Relaxed surfaces of Na2Ga4O7 (P-31m)

Miller indices refer to the conventional cell with roughly a = 5.0 Å, c = 6.4 Å. A slab's termination, or an adsorbate's site, needn't be the most stable one. Unless it was free, the lattice is the bulk crystal's, which may come from another functional.

A (10-10) slab (12 Ga, 6 Na and 21 O atoms), relaxed in r2SCAN+rVV10 with the first 13 atoms held:
39
Lattice="5.0642 0 0 0 6.5946 0 0 0 26.7261" pbc="T T F"
O 4.159 2.17 11.796
O 0.905 4.424 11.796
Na 2.532 0 11.901
Ga 2.532 3.297 11.901
O 0 0 13.363
Ga 0 1.787 13.363
O 1.81 2.17 13.363
O 3.254 4.424 13.363
Ga 0 4.808 13.363
Na 2.532 0 14.825
Ga 2.532 3.297 14.825
O 4.159 2.17 14.93
O 0.905 4.424 14.93
O 1.3 2.041 7.374
O 3.764 4.553 7.374
Na 0 0 7.483
Ga 0 3.297 7.737
Ga 2.345 1.753 8.897
Ga 2.719 4.842 8.897
O 4.152 2.206 8.961
O 0.912 4.388 8.961
O 2.532 0 9.264
Na 0 0 10.471
O 1.565 2.182 10.54
Ga 0 3.297 10.495
O 3.499 4.413 10.54
O 1.565 2.182 16.186
Ga 0 3.297 16.231
O 3.499 4.413 16.186
Na 0 0 16.255
O 2.532 0 17.462
Ga 2.345 1.753 17.829
O 4.152 2.206 17.765
O 0.912 4.388 17.765
Ga 2.719 4.842 17.829
Ga 0 3.297 18.989
Na 0 0 19.243
O 1.3 2.041 19.353
O 3.764 4.553 19.353

A (0001) slab (16 Ga, 8 Na and 28 O atoms), relaxed in r2SCAN+rVV10 with the first 22 atoms held:
52
Lattice="5.0642 0 0 0 8.7715 0 0 0 28.0092" pbc="T T F"
O 3.254 0 11.834
O 0.905 1.567 11.834
O 3.437 2.818 11.834
O 0.722 4.386 11.834
O 3.437 5.953 11.834
O 0.905 7.204 11.834
Ga 0 0 12.218
Ga 2.532 4.386 12.218
O 0 0 14.005
Na 2.532 1.462 14.005
Na 0 2.924 14.005
O 2.532 4.386 14.005
Na 0 5.848 14.005
Na 2.532 7.31 14.005
Ga 0 0 15.791
Ga 2.532 4.386 15.791
O 1.81 0 16.175
O 4.159 1.567 16.175
O 1.627 2.818 16.175
O 4.342 4.386 16.175
O 1.627 5.953 16.175
O 4.159 7.204 16.175
O 5.049 8.432 7.225
Na 2.543 0.097 7.393
Na 5.062 6.231 7.836
Ga 5.06 0.036 8.973
Ga 2.544 4.362 9.454
O 4.328 4.425 9.534
O 1.635 5.91 9.522
O 1.766 0.005 9.607
O 4.172 1.527 9.628
O 1.643 2.84 9.58
O 4.193 7.252 9.679
Ga 2.539 1.427 10.689
Ga 5.062 2.879 10.674
Ga 2.539 7.351 10.679
Ga 5.058 5.884 10.753
Ga 2.538 1.498 17.256
Ga 5.057 2.965 17.331
Ga 5.058 5.812 17.32
Ga 2.534 7.265 17.335
O 3.404 2.866 18.33
O 0.766 4.391 18.402
O 3.425 5.912 18.381
O 0.889 7.226 18.429
O 3.268 0.039 18.475
O 0.897 1.525 18.487
Ga 5.052 8.748 18.555
Ga 2.536 4.421 19.036
Na 2.534 1.845 20.173
Na 5.053 4.483 20.616
O 2.548 4.047 20.784

A (11-20) slab (20 Ga, 10 Na and 35 O atoms), relaxed in r2SCAN+rVV10 with the first 19 atoms held:
65
Lattice="6.5946 0 0 0 8.7715 0 0 0 26.7582" pbc="T T F"
O 4.424 0 11.569
O 4.424 2.818 11.752
O 4.424 5.953 11.752
O 2.17 1.567 12.474
O 2.17 7.204 12.474
O 2.17 4.386 12.657
O 0 0 13.379
Ga 1.787 0 13.379
Ga 4.808 0 13.379
Na 0 2.924 13.379
Ga 3.297 2.924 13.379
Na 0 5.848 13.379
Ga 3.297 5.848 13.379
O 4.424 4.386 14.101
O 4.424 1.567 14.284
O 4.424 7.204 14.284
O 2.17 2.818 15.006
O 2.17 5.953 15.006
O 2.17 0 15.189
O 2.522 1.541 7.392
Na 0.514 2.568 7.39
Na 0.514 6.203 7.39
O 2.522 7.231 7.392
O 2.154 4.386 7.585
O 0.076 0 7.912
Ga 1.945 0 8.181
Ga 3.143 2.969 8.383
Ga 3.143 5.802 8.383
Ga 5.057 0 8.672
O 4.385 4.386 8.973
O 4.571 1.628 9.254
O 4.571 7.144 9.254
O 2.236 0 10.044
O 2.145 2.805 10.005
O 2.145 5.967 10.005
Na 0.081 1.714 10.827
Ga 4.825 4.386 10.814
Na 0.081 7.057 10.827
Ga 3.312 1.461 10.871
Ga 1.736 4.386 10.88
Ga 3.312 7.31 10.871
O 6.573 4.386 11.19
O 0.021 4.386 15.568
Ga 3.282 1.461 15.887
Na 6.513 1.714 15.931
Ga 1.769 4.386 15.944
Ga 4.858 4.386 15.878
Na 6.513 7.057 15.931
Ga 3.282 7.31 15.887
O 4.358 0 16.715
O 4.45 2.805 16.753
O 4.45 5.967 16.753
O 2.024 1.628 17.504
O 2.024 7.144 17.504
O 2.209 4.386 17.785
Ga 1.537 0 18.086
Ga 3.452 2.969 18.375
Ga 3.452 5.802 18.375
Ga 4.649 0 18.577
O 6.519 0 18.847
O 4.44 4.386 19.173
O 4.073 1.541 19.366
Na 6.081 2.568 19.368
Na 6.081 6.203 19.368
O 4.073 7.231 19.366

A (10-11) slab (12 Ga, 6 Na and 21 O atoms), relaxed in r2SCAN+rVV10 with the first 13 atoms held:
39
Lattice="5.0642 0 0 2.5321 7.9198 0 0 0 27.1375" pbc="T T F"
Na 2.532 1.443 12.351
O 1.627 4.002 12.424
O 5.787 6.746 12.367
Ga 2.532 7.066 12.579
Ga 5.064 4.998 12.96
O 4.159 3.309 13.465
O 5.064 0.634 13.569
O 3.437 5.879 13.672
Ga 2.532 4.189 14.177
Ga 5.064 2.121 14.558
O 5.969 5.186 14.714
O 1.81 2.441 14.771
Na 5.064 7.744 14.786
Na 5.037 2.011 6.733
O 2.839 2.11 7.112
O 0.565 0.926 8.61
Ga 2.361 1.519 8.68
Ga 7.443 7.459 9.476
O 5.657 7.913 9.554
O 6.802 5.685 9.824
O 2.525 2.594 10.23
Na 5.073 2.611 10.439
Ga 5.093 6.497 10.614
Ga 2.535 4.317 10.812
O 4.332 4.831 11.035
O 3.437 7.505 11.038
O 4.159 1.682 16.1
O 3.265 4.356 16.102
Ga 5.062 4.87 16.326
Ga 2.503 2.691 16.524
Na 2.523 6.577 16.698
O 5.072 6.593 16.908
O 5.858 3.502 17.314
O 1.939 1.274 17.583
Ga 5.217 1.729 17.661
O 4.499 0.341 18.527
Ga 5.235 7.668 18.458
O 4.758 7.078 20.025
Na 2.559 7.176 20.405
